Relaxed structures: amorphous Bi58Pb19Hf18Ti5 oxide

A learned potential made each cell by melting and quenching, and DFT then relaxed it at 0 K.

A cell of the glass, with its volume free (Bi24Hf7O62Pb8Ti2), relaxed in r2SCAN+rVV10:
103
Lattice="12.2002 0 0 0 12.2002 0 0 0 12.2002" pbc="T T T"
Bi 3.51 4.979 0.027
O 6.177 0.839 0.09
O 3.811 2.786 0.068
O 0.609 0.656 0.311
Bi 10.992 11.067 0.62
O 10.07 1.21 0.768
Pb 7.274 5.977 1.137
O 6.621 10.606 1.102
Pb 5.089 8.878 1.193
O 0.856 10.074 1.155
O 3.946 0.471 1.314
Bi 11.656 2.476 1.383
O 4.505 6.389 1.42
Hf 1.991 11.867 1.56
O 5.82 3.284 1.765
O 10.377 4.285 1.843
O 7.107 8.086 1.999
Hf 3.639 2.417 2.116
O 2.898 4.32 2.084
Hf 8.427 9.726 2.07
O 10.457 9.609 2.218
Bi 6.421 0.234 2.265
O 1.979 1.48 2.672
O 8.399 11.646 2.706
O 0.186 11.743 2.9
O 2.699 10.557 3.063
Pb 0.298 9.482 3.21
O 7.699 5.245 3.31
Bi 3.507 6.174 3.295
O 8.021 2.469 3.611
O 10.896 2.004 3.741
Hf 6.387 3.643 3.728
O 5.455 10.918 3.669
O 4.691 2.343 3.835
Bi 9.727 4.07 3.772
O 4.451 8.162 3.956
O 8.484 9.157 4.02
Ti 4.039 9.951 4.103
O 5.074 5.238 4.245
Bi 0.327 0.87 4.525
Bi 7.181 7.509 4.568
Bi 8.946 0.694 4.762
O 11.584 5.074 4.983
Pb 4.424 0.735 5.34
O 11.205 11.773 5.54
Bi 10.045 9.493 5.647
O 6.638 0.615 5.658
O 6.391 3.396 5.81
Bi 1.043 4.389 5.939
O 3.641 10.102 5.92
O 8.832 7.812 6.207
O 7.152 5.986 6.407
O 6.271 8.741 6.406
O 8.759 10.988 6.364
O 9.041 2.188 6.49
Bi 5.373 5.029 6.812
Bi 4.211 8.244 6.844
Pb 9.824 4.284 6.976
O 11.954 3.404 7.313
O 1.48 5.963 7.263
Bi 6.985 1.996 7.354
Pb 6.852 10.787 7.372
O 4.515 1.701 7.463
Hf 7.647 7.507 7.824
O 10.92 9.694 7.844
Bi 11.154 11.883 7.992
Pb 3.441 11.465 8.335
Bi 0.024 7.097 8.361
O 6.052 3.865 8.474
O 5.794 6.87 8.483
O 4.301 9.273 8.644
O 1.111 11.681 8.578
O 9.086 6.595 8.804
O 7.901 9.253 8.889
Bi 4.068 2.921 9.12
O 9.956 3.664 9.285
O 1.495 8.133 9.324
Bi -0.001 3.48 9.575
O 9.742 11.444 9.756
O 11.736 1.287 9.943
Bi 9.932 9.341 9.867
O 12.013 5.679 10.018
O 2.877 1.132 10.104
Bi 8.354 5.01 10.108
Pb 4.6 7.659 10.161
O 5.37 1.869 10.301
Hf 1.121 0.113 10.562
O 4.896 11.328 10.556
O 0.054 10.516 10.807
Bi 9.639 1.756 10.927
Bi 7.043 10.665 11.122
O 5.442 4.746 11.375
O 6.157 8.712 11.351
Bi 1.313 8.896 11.397
Ti 4.247 0.472 11.473
O 8.018 3.211 11.588
O 11.16 3.367 11.574
O 9.293 6.088 11.705
O 11.665 7.981 11.774
O 2.614 11.438 11.781
Hf 6.116 2.88 11.976
Bi 11.322 5.875 12.108
O 8.978 9.935 12.176

A cell of the glass, with its volume free (Bi22Hf7O58Pb7Ti2), relaxed in r2SCAN+rVV10:
96
Lattice="12.0245 0 0 0 12.0245 0 0 0 12.0245" pbc="T T T"
Hf 9.209 5.48 0.213
Bi 3.702 8.451 0.151
Hf 0.404 7.078 0.363
Bi 10.06 9.354 0.45
O 11.176 5.479 0.495
O 8.862 7.459 0.458
Bi 6.055 11.395 0.537
O 1.713 8.755 0.718
Bi 9.207 1.205 0.797
O 1.791 1.483 0.892
Bi 1.376 11.392 0.916
O 11.246 8.118 1.828
O 4.686 9.476 1.772
O 8.397 5.036 2.013
O 7.651 11.329 1.969
O 1.039 6.283 2.119
O 7.908 2.223 2.178
Bi 0.553 3.953 2.158
O 10.618 2.467 2.326
O 5.213 0.373 2.402
O 11.991 11.311 2.637
Pb 7.345 6.855 2.859
O 2.558 11.461 3.049
Bi 3.014 1.711 3.32
Bi 2.881 6.415 3.269
O 2.446 4.363 3.379
Bi 7.132 0.711 3.526
O 0.947 2.157 3.489
Bi 9.243 3.652 3.488
O 11.157 4.947 3.511
O 9.456 0.161 3.567
Hf 11.361 7.092 3.567
Bi 4.442 10.508 3.605
Hf 11.326 1.01 3.767
O 9.317 7.223 3.842
Bi 9.18 10.062 3.848
O 2.81 9.113 4.238
Hf 1.056 10.27 4.259
O 11.417 9.117 4.36
O 1.207 7.056 4.492
O 6.758 5.618 4.676
O 7.231 10.641 4.661
O 0.47 0.008 5.143
O 10.462 2.187 5.148
O 3.354 0.866 5.264
O 3.37 6.283 5.455
Bi 8.971 6.073 5.862
O 11.128 6.636 5.855
O 9.597 10.55 5.942
Bi 1.049 5.577 6.099
Bi 5.346 5.447 6.218
O 1.179 9.824 6.27
Bi 3.164 8.321 6.363
O 1.325 2.681 6.482
O 5.357 7.543 6.498
O 8.437 7.932 6.61
Bi 1.802 0.647 6.741
Bi 7.634 11.3 6.717
Bi 11.112 9.221 6.813
Bi 11.319 2.963 6.952
O 5.971 10.022 7.12
O 1.774 7.042 7.543
O 11.5 1.138 7.938
O 9.249 5.282 7.924
Hf 6.844 8.189 7.853
O 6.634 5.967 7.952
O 0.374 4.84 8.47
O 8.139 10.111 8.523
O 11.417 10.39 8.678
Pb 10.935 6.517 8.93
Bi 4.549 10.446 9.011
Pb 2.373 5.457 9.219
Ti 7.867 5.454 9.239
O 7.478 3.567 9.42
O 5.405 8.572 9.365
O 7.979 7.421 9.477
Hf 11.434 0.132 9.705
O 6.114 11.675 9.691
Bi 9.668 2.958 9.796
O 1.421 0.273 9.945
O 9.324 0.447 9.856
Ti 7.906 11.269 9.947
Pb 0.953 9.444 10.052
O 9.74 5.156 10.269
O 11.37 1.938 10.875
Pb 1.575 2.279 10.871
O 1.635 6.609 10.881
O 11.242 8.215 11.101
O 3.718 10.217 11.075
O 7.328 5.503 11.199
Pb 6.885 7.866 11.329
O 7.938 10.142 11.355
Pb 6.557 3.214 11.452
O 11.628 10.923 11.474
O 7.318 0.932 11.679
O 8.92 3.18 11.827

A cell of the glass, with its volume free (Bi22Hf7O58Pb7Ti2), relaxed in r2SCAN+rVV10:
96
Lattice="11.8318 0 0 0 11.8318 0 0 0 11.8318" pbc="T T T"
Bi 1.309 4.329 0.162
Bi 9.496 6.944 0.182
O 6.077 4.255 0.338
Bi 2.127 8.434 0.318
O 8.405 11.66 0.408
O 5.73 0.388 0.566
O 4.208 8.769 0.586
O 1.585 2.183 0.667
Bi 4.686 2.37 0.682
Hf 9.037 1.807 1.006
O 10.972 5.526 1.17
O 2.655 6.428 1.157
O 0.614 11.208 1.217
Ti 0.257 1.123 1.314
O 7.889 6.406 1.453
O 10.338 8.326 1.574
O 8.664 3.724 1.806
O 3.333 3.91 1.842
O 6.863 9.419 1.921
Hf 6.883 11.392 1.899
O 5.253 6.316 1.981
Hf 5.27 8.324 2.249
O 10.664 2.11 2.259
O 6.136 2.676 2.323
Hf 6.813 4.716 2.26
O 3.67 1.448 2.527
O 8.331 0.827 2.731
Hf 10.51 4.168 2.676
O 0.733 4.005 2.779
Pb 0.029 7.211 2.859
Ti 2.182 2.744 2.959
Bi 2.529 11.22 2.954
O 1.136 1.187 3.133
Bi 3.434 5.589 3.131
Pb 10.709 10.438 3.095
O 3.707 8.895 3.394
O 5.798 11.622 3.547
Bi 8.494 7.552 3.579
O 10.256 5.946 3.744
O 5.322 4.693 3.94
O 7.757 5.376 4.024
Bi 5.267 1.771 4.065
O 0.835 10.494 4.149
O 6.14 7.805 4.158
O 10.49 8.643 4.375
Bi 9.262 1.273 4.622
O 2.744 3.251 4.564
O 9.903 3.471 4.568
O 3.237 11.298 5.021
O 7.353 1.829 5.211
Bi 4.229 9.166 5.43
Bi 6.051 6.104 5.458
Hf 9.365 5.199 5.618
O 8.786 10.808 5.564
O 3.993 6.979 5.795
O 8.526 7.071 5.757
Bi 0.706 3.098 5.941
Pb 1.569 6.8 5.913
Hf 1.311 10.928 6.132
O 2.21 9.042 6.23
O 1.519 1.173 6.384
O 11.095 5.611 6.459
Bi 9.886 9.097 6.508
O 11.374 10.641 6.76
Bi 7 11.082 6.812
Pb 3.696 0.966 6.956
Bi 6.686 2.975 7.07
O 8.283 4.3 7.059
O 1.733 4.449 7.406
O 7.864 9.315 7.587
O 11.212 3.096 7.672
O 7.527 1.214 7.893
O 2.616 11.098 7.949
O 1.133 7.236 8.018
Bi 11.779 5.108 8.476
Bi 3.704 3.948 8.814
Bi 2.69 8.443 8.752
O 3.151 1.968 8.922
O 6.138 10.774 8.998
O 5.95 3.385 9.204
O 0.189 0.318 9.444
Bi 10.678 1.935 9.524
Pb 6.87 8.725 9.472
O 9.031 11.639 9.557
Bi 2.149 0.032 9.942
Bi 7.092 0.622 10.057
O 1.75 9.689 10.196
O 0.136 3.58 10.291
Pb 7.481 4.415 10.468
O 2.469 7.153 10.49
O 3.228 4.236 10.825
O 8.667 8.89 10.807
O 8.323 2.492 11.072
Bi 9.957 10.602 11.1
Pb 4.463 6.16 11.477
O 10.697 1.194 11.805

A cell of the glass, with its volume free (Bi22Hf7O59Pb8Ti2), relaxed in r2SCAN+rVV10:
98
Lattice="11.8732 0 0 0 11.8732 0 0 0 11.8732" pbc="T T T"
Hf 7.523 6.677 0.048
Ti 8.832 10.73 0.291
Bi 0.255 11.423 0.299
O 11.786 2.693 0.633
Bi 10.292 4.408 0.618
O 0.087 5.766 0.56
O 10.053 0.137 0.7
Bi 3.828 5.634 0.683
O 4.225 10.27 0.657
O 7.656 4.661 0.751
Bi 11.004 7.871 0.903
O 7.244 11.24 1.016
O 4.658 1.249 1.138
O 5.099 4.249 1.624
O 9.062 9.39 1.838
O 4.237 7.27 1.913
Bi 2.571 8.66 1.913
O 2.486 3.336 2.066
O 7.556 6.792 2.145
Bi 5.507 11.085 2.288
O 0.877 0.398 2.363
Bi 4.431 2.525 2.716
O 10.479 4.638 2.738
Hf 6.86 4.842 2.707
Pb 0.434 2.642 2.878
O 6.291 9.125 2.989
O 6.799 2.835 3.061
O 0.69 9.259 3.2
Hf 8.155 8.388 3.3
Pb 9.233 11.75 3.329
O 3.543 9.771 3.366
O 2.27 7.098 3.683
O 5.431 5.391 4.052
Bi 1.164 11.094 4.084
O 9.735 7.307 4.199
O 6.918 0.393 4.379
O 8.049 4.745 4.423
Bi 4.863 8.24 4.366
Bi 3.037 5.207 4.565
Bi 10.061 5.234 4.693
O 9.481 1.929 4.813
O 8.37 9.958 4.764
O 11.066 11.403 4.752
Bi 7.4 2.368 5.108
Bi 0.789 7.748 5.119
O 7.227 7.608 5.256
O 5.22 9.89 5.646
O 1.189 5.646 5.685
Pb 2.795 1.393 5.873
O 0.516 2.163 5.92
Hf 6.849 10.996 5.964
Pb 6.518 5.619 6.182
O 4.068 6.135 6.168
Bi 10.533 0.972 6.425
Bi 8.964 8.309 6.378
O 2.291 8.464 6.42
O 2.833 3.362 6.93
O 7.975 0.696 6.98
O 5.374 0.11 7.103
O 8.978 6.164 7.191
O 1.962 0.057 7.346
Bi 0.526 3.761 7.372
O 7.56 9.698 7.43
O 10.3 2.906 7.567
Bi 4.006 10.224 7.729
Bi 2.919 6.78 7.79
O 5.714 2.976 7.859
Ti 3.989 3.302 8.402
O 4.465 8.037 8.397
Bi 6.67 1.185 8.622
O 11.361 6.986 8.922
O 0.787 2.425 9.072
Hf 9.444 6.194 9.123
O 9.092 8.26 9.125
Hf 1.691 0.584 9.243
O 3.775 4.869 9.179
O 3.506 1.8 9.357
Bi 11.224 9.141 9.541
Hf 7.5 9.557 9.474
O 5.572 10.235 9.456
O 8.101 2.687 9.561
Bi 10.209 2.445 9.675
O 2.917 10.824 9.719
O 10.571 4.576 9.866
O 11.859 11.648 9.975
O 7.73 5.707 10.063
O 8.412 11.026 10.321
Pb 0.88 5.985 10.351
Pb 6.506 3.906 10.736
Pb 4.613 8.465 10.745
Bi 4.26 0.063 11.095
O 0.599 8.193 11.098
O 6.972 8.476 11.106
O 2.074 0.783 11.447
O 5.543 6.182 11.529
O 10.304 9.526 11.46
O 9.56 6.764 11.635
Pb 1.95 3.017 11.653

A cell of the glass, with its volume free (Bi24Hf7O61Pb7Ti2), relaxed in r2SCAN+rVV10:
101
Lattice="11.861 0 0 0 11.861 0 0 0 11.861" pbc="T T T"
O 9.131 10.785 0.001
O 10.93 3.267 0.119
O 1.868 8.346 0.408
Bi 3.699 1.901 0.583
O 3.089 5.748 0.649
Bi 7.037 9.993 0.667
Bi 11.173 10.716 0.668
O 11.054 8.383 0.765
Hf 9.425 4.386 0.932
Hf 0.461 2.033 0.985
O 2.01 0.681 1.189
Hf 3.821 7.873 1.171
O 4.668 9.704 1.248
O 6.292 11.853 1.278
O 7.905 5.67 1.424
O 0.504 6.044 1.799
Ti 0.719 7.827 1.766
Hf 6.042 4.87 1.996
O 5.339 6.895 2.159
O 11.151 1.149 2.407
O 6.637 2.959 2.375
O 1.156 3.228 2.541
O 4.208 3.956 2.455
O 4.092 1.106 2.731
Pb 7.959 1.229 2.652
Bi 2.331 5.039 2.718
O 9.603 3.612 2.782
O 2.572 7.636 2.792
Hf 5.002 11.063 2.821
O 0.368 8.834 3.376
Pb 1.977 0.571 3.621
O 6.338 9.75 3.604
Pb 7.067 7.558 3.723
O 3.243 10.547 3.682
Bi 10.944 2.546 3.997
O 6.166 0.473 4.113
O 6.308 5.218 4.071
Bi 5.151 2.468 4.172
Pb 10.663 10.149 4.384
Bi 2.19 8.843 4.667
O 9.622 1.061 4.86
O 3.263 1.693 5.339
Bi 10.901 6.537 5.26
O 7.386 2.69 5.524
Bi 4.433 6.075 5.456
O 1.118 6.854 5.547
Pb 7.043 10.759 5.581
O 10.06 8.4 5.652
O 0.711 10.365 5.653
O 6.12 7.347 5.923
Bi 7.484 4.697 6.047
O 5.035 10.024 6.243
Bi 1.666 2.919 6.371
O 10.028 3.527 6.522
O 5.414 4.549 6.667
Bi 8.861 1.734 6.757
O 2.914 4.844 6.841
O 3.492 7.517 6.947
Bi 3.734 11.716 6.952
O 0.541 1.164 7.193
O 10.95 6.203 7.328
O 5.594 0.741 7.407
Bi 1.635 6.584 7.647
Bi 0.128 10.675 7.692
Bi 5.338 8.606 7.848
O 7.584 9.374 7.876
Pb 8.661 7.319 7.972
O 2.977 2.371 8.054
O 7.915 4.021 8.236
O 0.665 3.821 8.308
Hf 4.18 4.058 8.336
O 0.897 8.722 8.339
Bi 10.413 4.279 8.506
O 1.831 11.408 8.734
O 4.332 10.44 8.813
O 10.46 2.097 9.146
Bi 1.022 1.775 9.261
O 5.371 5.544 9.255
O 7.993 0.717 9.354
Bi 8.678 10.45 9.442
Bi 5.78 0.728 9.531
O 5.533 2.937 9.451
O 3.025 4.972 9.777
O 9.75 8.253 9.824
Hf 6.973 4.431 9.975
O 7.87 6.254 10.058
Bi 0.02 8.099 10.356
O 6.832 10.092 10.447
Bi 2.855 10.489 10.382
O 0.066 10.158 10.596
O 3.547 0.588 10.681
Bi 9.454 1.595 10.931
Ti 4.335 5.778 10.889
O 4.43 7.555 11.086
Pb 1.11 5.019 11.249
O 8.243 3.554 11.344
O 11.505 0.731 11.422
O 1.906 2.999 11.668
O 10.239 5.87 11.732
Bi 8.74 7.283 11.681
O 5.667 4.803 11.762

A cell of the glass, with its volume free (Bi22Hf7O59Pb8Ti2), relaxed in r2SCAN+rVV10:
98
Lattice="11.9319 0 0 0 11.9319 0 0 0 11.9319" pbc="T T T"
O 11.045 7.221 0.158
Bi 4.935 9.034 0.256
Hf 9.537 8.65 0.412
O 7.563 8.042 0.618
O 1.276 2.127 0.807
Bi 10.397 5.35 0.769
Bi 3.003 0.507 0.889
O 1.338 11.087 0.92
Bi 7.224 11.583 1.047
O 7.719 5.255 1.219
O 3.593 3.859 1.34
Hf 1.572 4.108 1.261
O 2.378 6.054 1.31
Bi 1.575 8.088 1.442
O 5.28 6.622 1.607
Bi 6.465 3.303 1.696
O 10.682 9.645 1.872
Bi 11.208 11.727 1.862
O 8.898 0.393 2.191
Ti 4.049 5.471 2.245
Hf 7.27 7.008 2.349
O 9.353 7.391 2.328
O 3.221 8.924 2.518
O 6.108 1.278 2.719
O 3.45 0.232 2.951
O 0.749 4.339 3.043
O 0.442 7.238 3.075
O 5.36 4.368 3.183
O 6.489 8.612 3.193
O 7.998 3.061 3.28
Hf 10.67 8.382 3.687
O 3.281 6.058 3.823
Hf 8.069 1.101 3.927
Bi 2.115 2.259 3.945
O 6.97 11.253 3.982
O 7.598 5.938 4.137
Hf 5.039 0.274 4.238
Bi 9.584 5.113 4.156
Bi 4.275 8.275 4.231
O 11.919 9.706 4.521
Bi 1.268 5.893 4.591
O 9.214 9.392 4.606
O 0.546 1.123 4.803
O 4.577 10.397 4.942
O 10.548 6.777 4.997
Bi 6.639 4.099 5.061
Bi 7.187 9.491 5.141
Bi 1.888 10.376 5.173
O 9.502 1.115 5.263
O 3.694 1.479 5.326
O 2.154 3.807 5.401
O 6.53 1.386 5.468
O 2.455 8.327 5.491
O 8.796 4.306 5.964
Bi 11.233 2.133 6.205
Pb 10.396 10.5 6.461
O 5.591 4.99 6.759
O 8.028 10.812 6.8
Bi 3.336 2.762 7.046
Bi 3.869 6.449 7.231
O 5.184 8.091 7.243
O 1.447 10.787 7.274
Bi 7.415 0.802 7.399
O 1.306 2.225 7.457
O 11.294 0.689 7.751
Pb 9.527 5.028 7.98
Ti 1.299 0.45 8.141
O 9.952 8.914 8.074
O 3.251 0.847 8.303
O 5.608 2.452 8.33
Pb 7.761 8.519 8.505
O 8.233 3.264 8.589
Hf 6.224 4.38 8.635
O 7.602 5.948 8.608
O 5.959 11.554 8.575
Bi 4.26 9.393 8.678
O 2.881 7.68 8.777
O 4.558 5.434 9.124
Pb 11.105 7.731 9.52
Bi 4.872 0.958 9.754
O 1.114 0.286 9.964
Pb 9.777 11.298 10.144
O 5.597 8.644 10.162
O 8.981 7.766 10.428
Pb 2.78 6.188 10.458
Bi 8.379 2.854 10.692
O 6.578 3.958 10.667
Pb 0.021 2.115 10.84
Pb 1.403 10.127 10.753
O 9.278 5.005 10.882
O 11.007 9.594 10.881
Bi 7.39 6.266 11.054
O 4.012 10.902 11.449
O 7.054 1.149 11.461
O 3.165 8.063 11.594
O 0.263 4.569 11.784
O 8.639 10.442 11.841
O 10.72 0.54 11.858
